Relaxed point defects in W2C (Pbcn)

Each is one defect in a periodic cell, named by the atoms that it adds and removes. Nearby atoms may have rearranged, and its site needn't be the most stable one. Unless it was free, the lattice is the bulk crystal's, which may come from another functional.

One C vacancy (C15W32), relaxed in r2SCAN:
47
Lattice="-4.7155 6.0794 5.2075 -4.7155 6.0794 -5.2075 -4.7155 -6.0794 -5.2075" pbc="T T T"
W -8.291 -0.732 -7.389
W -8.262 2.288 -7.45
C -7.09 0.75 -6.52
C -9.437 3.769 -6.527
W -5.885 -3.791 -5.569
W -5.863 -0.755 -5.637
W -10.638 2.291 -5.642
W -5.949 2.302 -5.645
W -10.599 5.32 -5.636
W -5.855 5.347 -5.629
W -8.283 0.742 -4.773
W -8.223 3.791 -4.79
C -7.052 -0.757 -3.903
C -9.431 2.303 -3.906
C -4.716 2.304 -3.906
C -11.804 5.358 -3.906
C -7.058 5.358 -3.906
W -5.91 -2.36 -3.075
W -5.863 0.749 -3.033
W -10.639 3.791 -3.021
W -5.92 3.792 -3.03
W -10.579 6.813 -3.024
W -5.843 6.885 -3.05
W -8.265 -0.763 -2.181
W -3.568 -0.755 -2.174
W -8.224 2.291 -2.169
W -3.482 2.302 -2.167
W -8.263 5.32 -2.175
W -8.217 8.375 -2.185
C -7.076 0.743 -1.291
C -2.341 0.75 -1.291
C -9.425 3.769 -1.284
C -4.713 3.78 -1.301
C -7.07 6.823 -1.313
C -9.433 9.859 -1.302
W -5.93 2.296 -0.419
W -5.882 5.317 -0.423
W -3.568 0.734 0.42
W -8.303 0.806 0.446
W -3.514 3.792 0.432
W -8.284 6.828 0.429
W -8.227 9.872 0.426
W -8.236 3.719 0.471
C -4.716 2.291 1.302
C -7.094 5.323 1.3
W -5.917 3.792 2.172
W -5.864 6.821 2.17
